Relaxed point defects in BSr2Pd6 (Fm-3m)

Each is one defect in a periodic cell, named by the atoms that it adds and removes. Nearby atoms may have rearranged, and its site needn't be the most stable one. Unless it was free, the lattice is the bulk crystal's, which may come from another functional.

One interstitial H atom (BHPd6Sr2), relaxed in PBEsol with the lattice free:
10
Lattice="-4.2524 -0.0362 4.2523 0 4.2161 4.216 -4.216 0 -4.2161" pbc="T T T"
Pd -4.37 1.925 -0.006
Sr -6.497 1.931 2.121
Sr -2.247 1.965 2.087
Pd -4.37 4.058 2.127
Pd -4.373 1.971 4.214
Pd -6.457 4.055 4.214
H -4.371 4.057 4.212
Pd -2.286 4.058 4.21
B -0.137 4.074 4.194
Pd -4.373 4.055 6.297
